Relaxed structures from a DFT study of the aqueous cleavage of the Si-Ge bond of Si(GeH3)F2-GeH3 (a cluster model of SiGe) by HF; 3 further explicit waters

They can include metastable forms and fragments. Learned potentials proposed many of the starting structures.

The reactants' complex (3 F, 2 Ge, 13 H, 3 O and 1 Si atoms, singlet), relaxed in B3LYP-D4 in a continuum of water:
22
pbc="F F F"
F 0.935 0.459 3.027
Si 0.771 1.016 1.494
F 1.398 2.522 1.668
Ge -1.573 1.312 1.112
Ge 2.325 -0.206 0.144
F 0.529 2.086 -1.229
O -0.475 0.441 -2.708
O -1.108 -1.827 -1.427
O -0.364 -1.715 1.237
H -2.352 0.738 2.315
H -1.882 2.819 1.003
H -2.053 0.611 -0.165
H 2.947 -1.335 0.994
H 3.453 0.74 -0.314
H 1.663 -0.83 -1.091
H 0.099 1.402 -1.839
H -1.312 0.777 -3.066
H -0.708 -0.4 -2.22
H -0.835 -1.816 -0.479
H -0.641 -2.583 -1.815
H 0.288 -2.382 1.506
H -1.103 -1.831 1.855

The products' complex (3 F, 2 Ge, 13 H, 3 O and 1 Si atoms, singlet), relaxed in B3LYP-D4 in a continuum of water:
22
pbc="F F F"
F 1.916 0.089 1.037
Si 1.829 0.206 -0.695
F 1.768 0.264 -2.409
Ge 0.91 2.409 -0.531
Ge -2.46 -0.042 -1.173
F 3.461 0.001 -0.757
O -0.089 -0.354 2.78
O -0.469 -2.22 1.149
O 0.942 -1.241 -0.697
H -0.109 2.715 -1.65
H 0.212 2.681 0.821
H 2.039 3.462 -0.665
H -3.769 0.698 -1.503
H -2.786 -1.501 -0.799
H -1.535 -0.024 -2.401
H -0.4 -1.495 1.904
H 0.656 -1.531 -1.577
H 0.232 -0.633 3.653
H 0.107 -1.843 0.362
H -1.764 0.643 0.012
H 0.701 -0.026 2.295
H -1.394 -2.257 0.843

An intermediate (3 F, 2 Ge, 13 H, 3 O and 1 Si atoms, singlet), relaxed in B3LYP-D4 in a continuum of water:
22
pbc="F F F"
F 2.126 -0.363 0.048
Si 1.208 0.788 0.838
F 2.378 1.986 0.452
Ge 1.517 0.998 3.205
Ge -0.499 1.826 -0.492
F 0.029 -0.565 1.212
O -0.887 -2.081 -0.624
O -2.906 -0.977 -1.753
O 1.195 -1.897 -2.099
H 2.583 2.045 3.604
H 1.935 -0.351 3.837
H 0.194 1.411 3.891
H -1.896 1.72 0.161
H -0.611 1.128 -1.87
H -0.231 3.323 -0.77
H -0.593 -1.502 0.147
H -0.104 -2.046 -1.293
H -1.703 -1.634 -1.061
H -2.766 -0.015 -1.769
H -3.728 -1.104 -1.251
H 1.706 -1.312 -1.505
H 1.054 -1.378 -2.908

An intermediate (3 F, 2 Ge, 13 H, 3 O and 1 Si atoms, singlet), relaxed in B3LYP-D4 in a continuum of water:
22
pbc="F F F"
F 0.378 1.59 0.612
Si 1.801 1.511 -0.125
F 1.537 1.892 -1.662
Ge 3.099 -0.435 0.279
Ge -1.457 -1.407 1.917
F 2.561 2.822 0.435
O 0.23 -0.644 -1.195
O -2.999 1.018 0.259
O -1.764 0.8 -1.871
H 2.284 -1.369 1.179
H 4.399 0.001 0.974
H 3.404 -1.09 -1.074
H -0.258 -1.18 2.948
H -1.965 -2.767 2.583
H -0.527 -2.168 0.84
H -0.064 -1.245 -0.474
H -2.329 0.92 -0.955
H -0.95 0.206 -1.649
H -1.427 1.672 -2.142
H -3.939 0.796 0.156
H 0.599 -1.218 -1.885
H -2.614 0.294 0.851
